Relaxed structures from a DFT study of interstitial H in amorphous In-Ga-Zn oxide (In:Ga:Zn = 1:1:2)

They can include metastable forms and reference structures, such as a clean host or a free molecule. Learned potentials proposed many of the starting structures, and made any amorphous part.

A periodic cell (Ga18HIn18O90Zn36, charge +1), relaxed in r2SCAN:
163
Lattice="12.801 0 0 0 12.801 0 0 0 12.801" pbc="T T T"
O 10.505 6.261 0.141
In 4.089 8.511 0.128
O 1.888 3.653 0.186
Zn 1.387 7.287 0.287
O 3.71 0.62 0.426
O 8.896 11.577 0.464
Zn 3.455 4.767 0.588
O 10.296 8.917 0.635
O 8.682 2.035 0.697
O 5.414 10.17 0.697
O 5.997 2.508 0.764
O 2.182 9.143 0.834
Zn 0.503 2.423 0.852
O 7.503 4.923 1.03
Zn 5.513 0.645 1.097
O 11.702 3.381 1.242
Zn 11.772 5.212 1.169
O 11.059 0.33 1.333
O 0.122 11.005 1.357
O 0.375 6.433 1.598
Ga 7.497 3.179 1.709
Zn 9.557 7.371 1.651
O 7.629 7.777 1.737
Zn 11.313 9.938 1.815
O 0.966 0.903 1.916
Ga 2.756 0.591 1.987
O 4.8 7.77 1.98
In 10.333 2.102 2.077
O 4.612 4.723 2.158
Zn 6.401 9.499 2.227
In 6.229 6.154 2.322
Zn 8.954 11.662 2.357
O 3.031 11.602 2.534
Ga 12.402 12.554 2.532
In 1.606 10.058 2.73
O 8.959 3.359 2.913
O 10.655 6.379 2.933
O 5.764 12.64 2.877
O 3.592 1.73 3.107
Ga 12.405 7.049 3.14
O 12.485 8.91 3.116
O 7.869 10.307 3.2
O 10.761 11.321 3.244
Ga 4.444 3.273 3.277
O 8.504 0.453 3.507
O 11.5 1.178 3.748
O 6.323 2.741 3.689
Ga 4.243 8.299 3.675
Ga 4.464 11.563 3.712
O 5.204 9.871 3.865
Ga 6.759 0.893 4.01
O 7.573 5.548 3.958
O 0.555 11.602 3.973
In 9.68 4.875 4.115
O 2.502 8.664 4.08
O 5.102 6.876 4.424
O 11.639 3.978 4.625
O 0.392 6.429 4.647
In 10.1 0.047 4.817
O 3.641 3.982 4.844
Ga 8.181 9.791 4.843
In 11.885 10.19 4.756
Ga 12.347 2.325 4.925
O 9.971 9.23 5.004
O 1.305 1.813 5.059
Zn 7.038 3.937 5.145
Zn 1.747 12.677 5.073
O 3.569 12.103 5.234
Zn 6.802 6.694 5.305
Zn 4.308 5.571 5.662
O 6.255 0.448 5.765
In 1.538 7.727 5.754
Ga 2.469 2.996 5.862
O 8.815 3.682 5.883
O 10.167 6.181 5.857
O 7.728 8.237 5.872
Ga 9.617 7.853 6.14
In 12.283 5.275 6.155
O 0.213 9.238 6.191
O 11.108 11.565 6.173
O 9.049 0.607 6.492
O 6.134 5.237 6.504
O 7.934 10.733 6.521
Zn 4.409 0.345 6.567
O 11.624 1.785 6.557
O 3.119 6.694 6.701
O 1.228 3.979 6.915
Ga 7.503 12.575 6.913
O 3.583 2.103 7.018
Zn 9.759 2.355 6.992
O 1.044 12.225 7.066
Zn 9.399 4.952 7.229
Zn 9.876 10.515 7.316
Zn 11.844 0.013 7.528
O 0.391 6.694 7.465
Zn 6.869 9.299 7.459
Zn 0.879 10.356 7.572
H 1.643 12.72 7.641
O 11.206 4.375 7.775
O 10.082 8.54 7.784
Zn 12.648 2.853 7.997
Zn 3.738 7.934 8.021
Zn 1.906 5.453 8.113
Zn 6.588 5.933 8.258
Zn 11.941 7.874 8.298
O 5.123 9.338 8.335
O 2.448 9.494 8.312
O 4.286 12.69 8.466
O 7.415 12.536 8.732
O 8.414 5.418 8.761
O 7.314 7.941 8.763
O 10.439 11.587 8.828
O 9.501 2.153 8.938
In 3.753 2.208 9.039
O 12.397 1.046 9.069
O 12.669 9.538 9.113
In 3.751 10.812 9.335
Zn 9.175 0.228 9.367
O 2.568 6.787 9.412
O 2.879 4.157 9.611
O 5.235 6.282 9.63
In 9.14 7.483 9.628
Zn 8.548 3.65 9.695
Zn 11.415 5.068 9.656
Zn 5.893 0.196 9.758
O 12.756 3.686 9.854
O 11.163 6.911 9.909
Ga 11.295 10.441 9.993
In 1.666 8.512 10.068
In 5.776 8.405 10.19
O 5.384 1.986 10.318
Zn 0.741 0.186 10.402
O 2.417 1.366 10.389
In 11.154 2.216 10.479
Ga 3.632 5.674 10.575
O 10.096 9.232 10.707
O 3.685 9.072 10.822
O 2.028 11.471 10.828
O 10.165 4.038 10.889
O 4.948 11.652 10.859
In 1.537 3.162 11.056
O 9.784 0.599 11.233
O 7.327 3.959 11.167
Zn 6.333 5.71 11.317
O 12.149 11.39 11.315
O 8.176 6.752 11.377
O 7.262 9.707 11.415
Zn 3.382 -0.001 11.526
O 0.37 8.411 11.724
O 12.706 1.517 11.806
Ga 5.815 3.016 11.792
O 4.687 4.515 11.782
Zn 11.213 7.794 11.845
O 5.677 7.432 12.063
Ga 6.19 11.072 12.133
Zn 9.179 10.041 12.204
O 6.722 0.045 12.333
In 8.977 4.992 12.312
O 2.955 6.458 12.266
In 0.971 10.426 12.356
Zn 11.401 12.797 12.356
Ga 8.5 0.462 12.59
Zn 7.407 8.064 12.664

A periodic cell (Ga18HIn18O90Zn36, charge +1), relaxed in HSE06:
163
Lattice="12.801 0 0 0 12.801 0 0 0 12.801" pbc="T T T"
O 10.512 6.258 0.122
In 4.095 8.51 0.131
O 1.893 3.651 0.167
Zn 1.399 7.294 0.292
O 3.733 0.616 0.445
O 8.954 11.581 0.477
O 8.757 2.034 0.644
Zn 3.467 4.749 0.593
O 10.292 8.909 0.634
O 6.062 2.506 0.742
O 5.423 10.146 0.691
O 2.194 9.151 0.828
Zn 0.519 2.431 0.861
O 7.55 4.947 0.988
Zn 5.531 0.654 1.117
Zn 11.764 5.22 1.173
O 11.088 0.344 1.334
O 11.733 3.39 1.297
O 0.126 10.994 1.351
Ga 7.584 3.195 1.587
O 0.363 6.45 1.591
Zn 9.551 7.357 1.638
O 7.617 7.754 1.732
Zn 11.304 9.945 1.813
O 0.976 0.894 1.905
Ga 2.766 0.593 1.993
O 4.804 7.745 1.97
In 10.361 2.105 2.073
O 4.639 4.696 2.168
Zn 6.385 9.475 2.241
In 6.236 6.129 2.316
Zn 8.911 11.652 2.375
O 3.016 11.604 2.548
Ga 12.414 12.554 2.524
In 1.599 10.057 2.721
O 8.941 3.332 2.889
O 10.645 6.353 2.921
O 5.736 12.656 2.91
O 3.561 1.763 3.098
Ga 12.386 7.05 3.13
O 12.467 8.909 3.117
O 7.853 10.279 3.219
O 10.742 11.318 3.241
Ga 4.448 3.275 3.333
O 8.466 0.431 3.534
Ga 4.228 8.284 3.654
Ga 4.445 11.56 3.725
O 11.486 1.178 3.755
O 6.249 2.718 3.849
O 7.566 5.532 3.948
O 5.167 9.863 3.853
O 2.485 8.643 4.04
O 0.546 11.601 3.957
Ga 6.729 0.895 4.056
In 9.658 4.854 4.106
O 5.09 6.88 4.422
O 11.616 3.972 4.635
O 0.369 6.424 4.635
In 11.881 10.199 4.744
In 10.088 0.038 4.798
Ga 12.332 2.323 4.93
O 3.605 4.003 4.868
Ga 8.189 9.784 4.858
O 9.974 9.235 5.024
O 1.288 1.818 5.077
Zn 1.729 12.675 5.077
Zn 7.018 3.935 5.191
O 3.553 12.109 5.241
Zn 6.794 6.693 5.281
Zn 4.295 5.591 5.671
In 1.519 7.721 5.714
O 6.245 0.401 5.802
O 10.155 6.181 5.834
Ga 2.453 2.998 5.879
O 8.812 3.684 5.884
O 7.731 8.227 5.869
In 12.271 5.275 6.142
Ga 9.614 7.846 6.138
O 0.25 9.261 6.148
O 11.104 11.572 6.149
O 9.047 0.593 6.475
O 6.123 5.265 6.514
O 7.942 10.717 6.53
Zn 4.398 0.34 6.584
O 11.618 1.792 6.561
O 3.096 6.734 6.689
O 1.217 3.991 6.92
Ga 7.515 12.555 6.922
O 3.563 2.104 7.044
Zn 9.747 2.34 6.981
O 1.032 12.214 7.073
Zn 9.409 4.959 7.218
Zn 9.899 10.508 7.301
O 0.37 6.703 7.435
Zn 11.847 0.021 7.518
Zn 6.867 9.291 7.463
Zn 0.893 10.336 7.565
H 1.631 12.707 7.642
O 11.21 4.393 7.769
O 10.082 8.527 7.779
Zn 12.639 2.865 7.997
Zn 3.717 7.962 8.016
Zn 1.888 5.484 8.099
Zn 6.594 5.936 8.269
Zn 11.936 7.861 8.318
O 2.458 9.523 8.35
O 5.126 9.338 8.353
O 4.272 12.678 8.483
O 7.429 12.536 8.737
O 8.421 5.42 8.751
O 7.316 7.947 8.776
O 10.466 11.579 8.812
O 9.508 2.149 8.932
O 12.404 1.054 9.07
In 3.747 2.227 9.052
O 12.679 9.523 9.111
Zn 9.195 0.217 9.357
O 2.559 6.796 9.415
In 3.762 10.816 9.366
O 2.878 4.164 9.624
O 5.228 6.284 9.634
In 9.14 7.506 9.624
Zn 5.887 0.197 9.731
Zn 8.552 3.647 9.68
Zn 11.402 5.063 9.653
O 12.751 3.688 9.862
O 11.144 6.907 9.914
Ga 11.318 10.442 9.988
In 1.684 8.52 10.079
In 5.775 8.4 10.187
O 5.385 1.99 10.307
Zn 0.751 0.205 10.411
O 2.425 1.388 10.401
In 11.157 2.21 10.467
Ga 3.628 5.681 10.578
O 10.109 9.244 10.697
O 3.691 9.077 10.832
O 10.166 4.022 10.88
O 2.04 11.488 10.862
O 4.966 11.664 10.868
In 1.528 3.172 11.05
O 7.329 3.967 11.15
O 9.8 0.584 11.218
Zn 6.325 5.711 11.312
O 12.165 11.386 11.314
O 8.172 6.772 11.357
O 7.27 9.708 11.429
Zn 3.397 0.021 11.537
O 0.391 8.425 11.719
O 12.698 1.534 11.8
Ga 5.825 3.022 11.773
O 4.694 4.51 11.782
Zn 11.22 7.808 11.843
O 5.667 7.437 12.045
Ga 6.193 11.066 12.14
Zn 9.187 10.042 12.202
In 8.991 5.033 12.251
O 2.96 6.452 12.265
O 6.752 0.017 12.382
Zn 11.416 0.002 12.351
In 0.981 10.431 12.358
Ga 8.531 0.443 12.584
Zn 7.387 8.06 12.664

A periodic cell (Ga18In18O90Zn36), relaxed in r2SCAN:
162
Lattice="12.801 0 0 0 12.801 0 0 0 12.801" pbc="T T T"
O 1.892 3.671 0.147
O 10.511 6.287 0.107
In 4.082 8.533 0.091
Zn 1.386 7.31 0.261
O 3.693 0.63 0.394
O 8.866 11.592 0.436
Zn 3.453 4.788 0.552
O 10.302 8.943 0.615
O 8.678 2.05 0.662
O 6 2.531 0.723
O 5.417 10.188 0.654
Zn 0.503 2.439 0.808
O 2.18 9.165 0.808
O 7.51 4.947 0.996
Zn 5.494 0.675 1.065
Zn 11.77 5.235 1.146
O 11.7 3.402 1.2
O 11.066 0.342 1.289
O 0.13 11.023 1.331
O 0.379 6.451 1.575
Zn 9.561 7.398 1.62
Ga 7.5 3.2 1.672
O 7.63 7.804 1.697
Zn 11.321 9.957 1.801
O 0.958 0.924 1.883
O 4.793 7.794 1.948
Ga 2.744 0.603 1.97
In 10.336 2.112 2.034
O 4.62 4.751 2.117
Zn 6.394 9.541 2.197
In 6.232 6.184 2.284
Zn 8.969 11.683 2.328
O 3.042 11.612 2.481
Ga 12.404 12.569 2.516
In 1.606 10.089 2.715
O 5.762 12.658 2.839
O 8.97 3.384 2.868
O 10.662 6.392 2.896
O 3.623 1.755 3.039
Ga 12.411 7.069 3.119
O 12.488 8.928 3.102
Ga 4.449 3.304 3.241
O 7.862 10.341 3.172
O 10.767 11.344 3.21
O 8.507 0.483 3.463
Ga 4.235 8.322 3.647
O 11.5 1.198 3.705
O 6.328 2.764 3.656
Ga 4.45 11.595 3.688
O 5.194 9.896 3.826
O 7.576 5.573 3.921
Ga 6.758 0.907 3.976
O 0.56 11.61 3.959
In 9.689 4.889 4.084
O 2.496 8.684 4.069
O 5.099 6.898 4.391
O 11.652 3.988 4.58
O 0.401 6.438 4.621
In 10.092 0.092 4.795
O 3.62 4.012 4.79
Ga 8.192 9.816 4.811
In 11.888 10.216 4.754
Ga 12.374 2.333 4.879
O 9.97 9.221 4.923
O 1.323 1.809 5.019
Zn 7.044 3.959 5.112
O 3.553 12.113 5.201
Zn 6.8 6.719 5.268
Zn 1.668 12.599 5.298
Zn 4.3 5.585 5.626
O 6.239 0.447 5.718
In 1.526 7.745 5.748
Ga 2.479 2.989 5.824
O 8.821 3.707 5.844
O 10.176 6.199 5.825
O 7.728 8.26 5.837
In 12.294 5.267 6.122
Ga 9.624 7.875 6.094
O 11.044 11.583 6.129
O 0.138 9.192 6.218
O 9.004 0.67 6.437
Zn 4.374 0.363 6.526
O 11.623 1.789 6.495
O 6.133 5.263 6.467
O 7.93 10.758 6.484
O 3.119 6.706 6.672
O 1.234 3.968 6.887
Ga 7.487 12.604 6.884
O 3.677 2.179 6.957
Zn 9.781 2.376 6.97
O 1.043 12.222 7.108
Zn 9.398 4.975 7.194
Zn 9.861 10.553 7.307
Zn 12.024 0.012 7.423
O 0.389 6.671 7.446
Zn 6.865 9.327 7.422
Zn 0.883 10.422 7.528
O 11.197 4.366 7.732
O 10.071 8.567 7.739
Zn 12.651 2.84 7.963
Zn 3.734 7.947 7.993
Zn 1.902 5.439 8.099
Zn 6.58 5.967 8.221
Zn 11.952 7.918 8.214
O 5.117 9.373 8.292
O 2.444 9.485 8.264
O 4.344 12.734 8.431
O 8.406 5.447 8.719
O 7.305 7.971 8.733
O 7.435 12.556 8.704
O 10.426 11.581 8.823
O 9.482 2.183 8.909
O 12.329 1.09 9.042
In 3.751 2.179 8.985
O 12.678 9.537 9.095
Zn 9.212 0.249 9.32
In 3.712 10.867 9.253
O 2.556 6.792 9.389
O 2.89 4.159 9.579
Zn 11.427 5.096 9.6
O 5.227 6.314 9.592
In 9.14 7.512 9.585
Zn 5.918 0.215 9.743
Zn 8.541 3.679 9.657
O 12.767 3.723 9.813
O 11.161 6.936 9.848
In 1.658 8.53 10.027
Ga 11.306 10.446 9.964
Zn 0.764 0.197 10.241
In 5.758 8.451 10.152
O 5.384 2.006 10.287
O 2.422 1.374 10.354
In 11.15 2.252 10.452
Ga 3.628 5.686 10.54
O 10.1 9.237 10.689
O 10.164 4.075 10.846
O 3.673 9.096 10.786
O 2.019 11.488 10.773
O 4.936 11.657 10.81
In 1.537 3.166 11.017
O 7.325 3.992 11.131
O 9.791 0.625 11.207
Zn 6.332 5.745 11.274
O 8.177 6.781 11.341
O 12.148 11.396 11.291
O 7.264 9.735 11.374
Zn 3.372 0 11.497
O 4.693 4.546 11.749
O 0.373 8.424 11.701
O 12.723 1.553 11.761
Ga 5.814 3.041 11.75
Zn 11.22 7.81 11.8
O 5.678 7.464 12.023
Ga 6.184 11.097 12.088
O 2.955 6.477 12.24
Zn 9.192 10.066 12.177
Zn 11.441 0.038 12.307
O 6.715 0.072 12.281
In 8.978 5.024 12.274
In 0.971 10.449 12.322
Ga 8.499 0.478 12.55
Zn 7.406 8.1 12.624

A periodic cell (Ga18HIn18O90Zn36, charge -1), relaxed in r2SCAN:
163
Lattice="12.801 0 0 0 12.801 0 0 0 12.801" pbc="T T T"
O 1.936 3.673 0.126
O 10.523 6.334 0.069
In 4.094 8.537 0.111
Zn 1.406 7.282 0.215
O 3.533 0.613 0.421
O 8.742 11.588 0.45
O 8.812 2.069 0.496
Zn 3.486 4.758 0.611
O 10.31 8.975 0.583
O 5.462 10.224 0.647
O 6.113 2.448 0.677
O 2.19 9.19 0.812
Zn 0.522 2.57 0.88
O 7.565 4.969 0.941
Zn 11.723 5.285 1.149
O 11.065 0.308 1.232
O 0.192 11.066 1.343
Zn 5.125 1.006 1.447
O 11.737 3.478 1.427
Ga 7.636 3.197 1.457
O 0.37 6.478 1.553
Zn 9.575 7.429 1.597
O 7.651 7.778 1.689
Zn 11.354 10.002 1.729
Ga 2.592 0.585 2.007
O 0.858 1.027 2.014
In 10.363 2.085 1.991
O 4.858 7.83 1.967
O 4.691 4.699 2.155
Zn 6.363 9.546 2.204
In 6.264 6.163 2.288
Zn 8.915 11.678 2.325
Ga 12.35 12.563 2.534
O 2.987 11.649 2.568
In 1.598 10.077 2.723
O 3.704 1.83 2.784
O 8.905 3.294 2.833
O 10.645 6.379 2.877
O 5.686 12.678 2.947
Ga 12.399 7.08 3.096
O 12.481 8.941 3.067
O 7.846 10.312 3.178
O 10.747 11.346 3.181
Ga 4.445 3.35 3.389
O 8.437 0.452 3.491
O 11.432 1.18 3.711
Ga 4.242 8.294 3.668
O 5.147 9.901 3.828
Ga 4.396 11.587 3.777
O 7.561 5.53 3.942
O 6.169 2.699 3.98
In 9.646 4.838 4.049
O 0.534 11.64 4.018
Ga 6.72 0.884 4.096
O 2.493 8.66 4.069
O 5.042 6.796 4.348
O 11.618 3.962 4.586
O 0.374 6.444 4.603
In 11.869 10.213 4.723
In 10.033 0.071 4.798
O 3.493 4.049 4.835
Ga 8.224 9.763 4.795
Ga 12.326 2.306 4.877
O 10.012 9.179 4.883
O 1.285 1.786 5.078
Zn 6.997 3.952 5.218
Zn 6.729 6.698 5.271
O 3.47 12.095 5.291
Zn 1.599 12.598 5.414
Zn 4.225 5.615 5.715
O 7.802 8.169 5.747
O 6.197 0.28 5.79
O 8.809 3.686 5.845
O 10.181 6.147 5.793
In 1.504 7.725 5.756
Ga 2.424 2.987 5.903
In 12.259 5.269 6.103
Ga 9.653 7.829 6.051
O 11.016 11.563 6.114
O 0.211 9.271 6.159
H 5.279 8.594 6.27
O 8.946 0.642 6.437
O 11.574 1.756 6.49
O 6.066 5.258 6.5
O 7.959 10.673 6.476
Zn 4.37 0.298 6.62
O 3.091 6.771 6.786
O 1.203 4.003 6.918
Ga 7.482 12.492 6.934
O 3.635 2.131 6.965
Zn 9.727 2.345 6.978
Zn 9.384 4.965 7.192
Zn 4.031 8.481 7.331
Zn 6.708 9.212 7.277
Zn 9.842 10.505 7.318
O 0.338 6.707 7.4
O 1.024 12.262 7.391
Zn 0.922 10.38 7.541
Zn 11.855 12.786 7.472
O 11.185 4.372 7.729
O 10.071 8.533 7.706
Zn 12.606 2.861 7.954
Zn 1.873 5.49 8.115
O 2.547 9.455 8.177
Zn 6.508 5.961 8.261
Zn 11.925 7.892 8.271
O 4.362 12.759 8.521
O 5.261 9.682 8.552
O 8.364 5.416 8.7
O 7.223 7.902 8.653
O 7.471 12.485 8.737
O 10.512 11.581 8.78
O 9.484 2.157 8.917
O 12.345 1.123 9.026
In 3.833 2.168 9
O 12.721 9.512 9.088
Zn 1.123 0.071 9.418
Zn 9.216 0.215 9.354
In 3.737 10.877 9.373
In 9.081 7.536 9.534
Zn 8.544 3.663 9.643
O 2.963 4.035 9.635
Zn 11.457 5.104 9.601
O 5.149 6.29 9.657
O 2.157 6.481 9.713
O 12.779 3.728 9.795
O 11.101 6.928 9.838
Zn 6.015 0.175 9.898
In 1.737 8.442 9.94
Ga 11.347 10.439 9.972
O 5.468 2.031 10.248
In 5.725 8.428 10.153
O 2.41 1.304 10.271
In 11.186 2.256 10.459
Ga 3.576 5.615 10.602
O 10.078 9.247 10.626
O 1.96 11.443 10.622
O 10.178 4.082 10.819
O 3.613 9.046 10.817
In 1.52 3.074 11.009
O 4.841 11.692 10.97
O 7.344 4.016 11.126
O 9.966 0.56 11.161
Zn 6.294 5.753 11.302
O 8.151 6.826 11.3
O 7.279 9.732 11.379
O 12.044 11.224 11.455
Zn 3.263 12.787 11.516
Ga 5.852 3.029 11.717
O 0.408 8.388 11.662
O 6.965 0.053 11.761
O 4.722 4.512 11.813
Zn 11.244 7.849 11.753
O 12.695 1.764 11.891
O 5.691 7.486 12.042
Zn 9.198 10.098 12.142
Ga 6.252 11.158 12.097
In 9 5.105 12.182
Zn 11.695 0.103 12.264
In 0.985 10.4 12.274
Ga 8.612 0.453 12.434
O 3.045 6.472 12.374
Zn 7.407 8.15 12.627

A periodic cell (Ga18HIn18O90Zn36, charge -1), relaxed in HSE06:
163
Lattice="12.801 0 0 0 12.801 0 0 0 12.801" pbc="T T T"
O 1.94 3.658 0.115
O 10.511 6.32 0.062
In 4.098 8.541 0.106
Zn 1.413 7.289 0.215
O 3.54 0.582 0.435
O 8.828 2.046 0.508
O 8.781 11.592 0.462
Zn 3.487 4.751 0.604
O 10.311 8.966 0.586
O 5.474 10.205 0.636
O 6.136 2.44 0.673
O 2.198 9.198 0.8
Zn 0.526 2.565 0.879
O 7.584 4.957 0.937
O 11.09 0.321 1.238
Zn 11.719 5.289 1.151
O 0.196 11.058 1.334
Ga 7.662 3.189 1.443
O 11.747 3.482 1.433
Zn 5.12 1.022 1.457
O 0.358 6.493 1.545
Zn 9.568 7.417 1.588
O 7.639 7.755 1.681
Zn 11.347 10.011 1.731
O 4.854 7.812 1.949
Ga 2.596 0.581 2.012
O 0.867 1.026 2.019
In 10.384 2.091 1.982
O 4.696 4.694 2.163
Zn 6.352 9.534 2.211
In 6.267 6.147 2.282
Zn 8.883 11.671 2.344
Ga 12.358 12.567 2.534
O 2.97 11.649 2.59
In 1.588 10.077 2.708
O 3.697 1.847 2.769
O 8.922 3.286 2.826
O 10.639 6.37 2.874
O 5.664 12.686 2.971
Ga 12.386 7.085 3.087
O 12.47 8.945 3.07
O 7.839 10.284 3.192
O 10.738 11.35 3.181
Ga 4.443 3.35 3.401
O 8.413 0.429 3.522
Ga 4.229 8.285 3.639
O 11.425 1.186 3.718
O 5.117 9.895 3.814
Ga 4.381 11.583 3.787
O 7.559 5.522 3.933
O 6.152 2.691 4.012
In 9.642 4.83 4.048
O 2.481 8.647 4.024
O 0.526 11.644 4.006
Ga 6.702 0.88 4.119
O 5.041 6.806 4.333
O 11.612 3.964 4.595
O 0.36 6.442 4.588
In 11.869 10.227 4.715
In 10.033 0.071 4.786
O 3.496 4.043 4.849
Ga 8.23 9.761 4.811
Ga 12.321 2.309 4.882
O 10.018 9.197 4.915
O 1.278 1.798 5.094
Zn 6.996 3.957 5.226
Zn 6.728 6.704 5.251
O 3.472 12.105 5.303
Zn 1.597 12.6 5.414
Zn 4.223 5.633 5.698
In 1.485 7.733 5.71
O 7.81 8.165 5.745
O 6.199 0.288 5.817
O 8.81 3.689 5.846
O 10.177 6.153 5.779
Ga 2.419 2.994 5.92
In 12.253 5.276 6.092
Ga 9.653 7.829 6.056
O 0.256 9.308 6.116
O 11.019 11.574 6.099
H 5.285 8.61 6.267
O 8.955 0.631 6.427
O 11.576 1.769 6.495
O 6.06 5.276 6.492
O 7.957 10.672 6.482
Zn 4.368 0.309 6.638
O 3.07 6.806 6.743
O 1.202 4.026 6.917
Ga 7.494 12.493 6.938
O 3.615 2.139 7
Zn 9.722 2.335 6.971
Zn 9.396 4.97 7.184
Zn 4.019 8.496 7.33
Zn 6.71 9.214 7.29
Zn 9.859 10.504 7.305
O 0.317 6.731 7.363
O 1.017 12.253 7.398
Zn 0.931 10.367 7.548
Zn 11.862 12.798 7.467
O 11.195 4.395 7.726
O 10.069 8.525 7.709
Zn 12.6 2.88 7.96
Zn 1.856 5.55 8.073
O 2.558 9.472 8.206
Zn 6.515 5.958 8.258
Zn 11.914 7.878 8.297
O 4.349 12.754 8.54
O 5.26 9.674 8.571
O 8.368 5.412 8.692
O 7.227 7.902 8.665
O 7.481 12.502 8.736
O 10.525 11.572 8.777
O 9.496 2.16 8.914
O 12.35 1.135 9.029
In 3.831 2.172 9.024
O 12.725 9.497 9.09
Zn 9.232 0.215 9.349
Zn 1.135 0.077 9.411
In 3.748 10.876 9.389
In 9.076 7.545 9.542
Zn 8.549 3.662 9.642
Zn 11.435 5.091 9.613
O 2.965 4.022 9.676
O 5.146 6.28 9.651
O 2.176 6.497 9.684
O 12.771 3.728 9.81
O 11.079 6.919 9.847
Zn 6.021 0.177 9.903
In 1.754 8.446 9.949
Ga 11.356 10.434 9.969
In 5.717 8.411 10.146
O 2.409 1.308 10.278
O 5.465 2.03 10.26
In 11.191 2.253 10.457
Ga 3.57 5.61 10.6
O 10.086 9.247 10.622
O 1.97 11.439 10.64
O 10.171 4.065 10.833
O 3.616 9.043 10.825
In 1.511 3.07 11.01
O 4.852 11.689 10.973
O 7.346 4.012 11.125
O 9.97 0.566 11.16
Zn 6.287 5.747 11.29
O 8.144 6.818 11.291
O 7.293 9.722 11.39
O 12.055 11.222 11.446
Zn 3.27 12.789 11.519
Ga 5.858 3.033 11.722
O 0.419 8.394 11.653
O 6.986 0.025 11.764
O 4.734 4.513 11.819
Zn 11.241 7.851 11.758
O 12.688 1.768 11.886
O 5.675 7.487 12.02
Zn 9.203 10.094 12.146
Ga 6.257 11.141 12.088
In 8.992 5.11 12.166
Zn 11.694 0.101 12.261
In 0.984 10.397 12.268
Ga 8.625 0.441 12.437
O 3.038 6.461 12.357
Zn 7.386 8.134 12.622

A periodic cell (Ga18HIn18O90Zn36, charge +1), relaxed in r2SCAN:
163
Lattice="12.801 0 0 0 12.801 0 0 0 12.801" pbc="T T T"
O 10.532 6.313 0.103
In 4.098 8.549 0.109
O 1.904 3.672 0.178
Zn 1.393 7.303 0.289
O 3.636 0.549 0.359
O 8.731 11.592 0.459
O 8.765 2.062 0.566
Zn 3.466 4.784 0.587
O 10.281 8.963 0.622
O 5.428 10.242 0.623
O 6.08 2.509 0.659
O 2.19 9.156 0.829
Zn 0.505 2.483 0.858
O 7.537 4.987 0.924
O 11.687 3.405 1.244
Zn 11.752 5.24 1.166
O 11.017 0.297 1.297
O 0.133 11.02 1.344
Zn 5.202 0.98 1.388
Ga 7.598 3.228 1.5
O 0.388 6.431 1.594
Zn 9.568 7.404 1.628
O 7.642 7.806 1.704
Zn 11.322 9.947 1.806
Ga 2.647 0.547 1.919
O 0.895 0.942 1.932
O 4.834 7.834 1.964
In 10.334 2.09 2.05
O 4.667 4.744 2.131
Zn 6.38 9.567 2.186
In 6.257 6.189 2.285
Zn 8.952 11.695 2.341
O 3.018 11.602 2.484
Ga 12.36 12.539 2.536
O 3.742 1.797 2.71
In 1.596 10.061 2.731
O 8.914 3.356 2.836
O 10.66 6.366 2.891
O 5.776 12.67 2.891
Ga 12.412 7.047 3.133
O 12.48 8.909 3.106
O 7.847 10.345 3.182
O 10.758 11.331 3.227
Ga 4.457 3.331 3.301
O 8.515 0.488 3.506
O 11.493 1.186 3.714
Ga 4.239 8.322 3.665
Ga 4.445 11.593 3.674
O 5.182 9.907 3.838
O 6.226 2.728 3.851
O 7.57 5.556 3.925
Ga 6.777 0.915 4.035
O 0.548 11.59 3.973
In 9.665 4.862 4.072
O 2.497 8.676 4.092
O 5.08 6.886 4.408
O 11.64 3.972 4.579
O 0.399 6.432 4.641
In 10.109 0.071 4.823
O 3.557 4.008 4.79
Ga 8.18 9.807 4.813
In 11.883 10.182 4.76
Ga 12.38 2.326 4.875
O 9.961 9.22 4.939
O 1.344 1.809 5.005
O 3.543 12.223 5.135
Zn 7.029 3.946 5.167
Zn 6.788 6.704 5.27
Zn 1.648 12.589 5.273
Zn 4.293 5.57 5.642
O 6.257 0.418 5.778
O 8.831 3.687 5.838
O 10.165 6.186 5.814
In 1.534 7.728 5.774
O 7.715 8.249 5.832
Ga 2.453 2.997 5.864
In 12.273 5.262 6.123
Ga 9.606 7.858 6.09
O 11.1 11.574 6.148
O 0.148 9.186 6.231
Zn 4.415 0.458 6.433
O 9.036 0.646 6.472
O 11.652 1.767 6.497
O 6.121 5.259 6.488
O 7.945 10.737 6.502
O 3.103 6.657 6.707
O 1.225 3.954 6.922
Ga 7.524 12.572 6.91
O 3.716 2.217 6.981
Zn 9.806 2.371 6.974
O 1.135 12.227 7.149
Zn 9.389 4.968 7.185
Zn 9.892 10.533 7.302
Zn 6.859 9.308 7.424
Zn 12.065 12.799 7.44
O 0.373 6.657 7.458
Zn 0.902 10.404 7.536
O 11.19 4.346 7.728
O 10.071 8.555 7.731
H 2.73 12.539 7.879
Zn 12.646 2.832 7.978
Zn 3.746 7.878 8.041
Zn 1.877 5.445 8.123
Zn 6.587 5.967 8.24
Zn 11.949 7.929 8.201
O 3.677 12.543 8.205
O 5.117 9.332 8.317
O 2.421 9.399 8.269
O 8.415 5.444 8.716
O 7.316 7.954 8.724
O 7.415 12.559 8.717
O 10.443 11.575 8.813
O 9.491 2.167 8.912
In 3.712 2.325 9.003
O 12.357 1.079 9.054
O 12.667 9.546 9.099
Zn 9.24 0.234 9.302
In 3.7 10.723 9.336
O 2.537 6.776 9.429
Zn 8.555 3.676 9.635
O 2.86 4.194 9.619
Zn 11.437 5.106 9.585
O 5.216 6.319 9.607
In 9.157 7.531 9.575
O 12.763 3.721 9.822
O 11.171 6.946 9.85
Zn 6.201 0.328 10.032
In 1.603 8.493 10.032
Ga 11.311 10.463 9.984
O 5.363 2.044 10.219
In 5.802 8.433 10.172
Zn 0.776 0.185 10.267
O 2.428 1.403 10.333
In 11.16 2.246 10.457
Ga 3.624 5.711 10.585
O 10.099 9.26 10.704
O 4.954 11.713 10.7
O 10.177 4.078 10.823
O 3.667 9.064 10.811
O 2.031 11.475 10.784
In 1.508 3.163 11.058
O 7.328 3.998 11.1
O 9.883 0.583 11.183
Zn 6.337 5.747 11.303
O 8.176 6.814 11.322
O 12.182 11.403 11.301
Zn 3.405 0.019 11.42
O 7.247 9.735 11.362
Ga 5.82 3.056 11.704
O 0.371 8.424 11.731
O 12.748 1.574 11.787
O 4.692 4.538 11.762
Zn 11.221 7.836 11.804
O 6.869 0.093 11.895
O 5.685 7.458 12.05
Ga 6.2 11.149 12.058
In 9.017 5.077 12.212
Zn 9.174 10.088 12.19
Zn 11.507 0.051 12.333
O 2.971 6.475 12.282
In 0.996 10.445 12.338
Ga 8.56 0.472 12.491
Zn 7.413 8.118 12.636
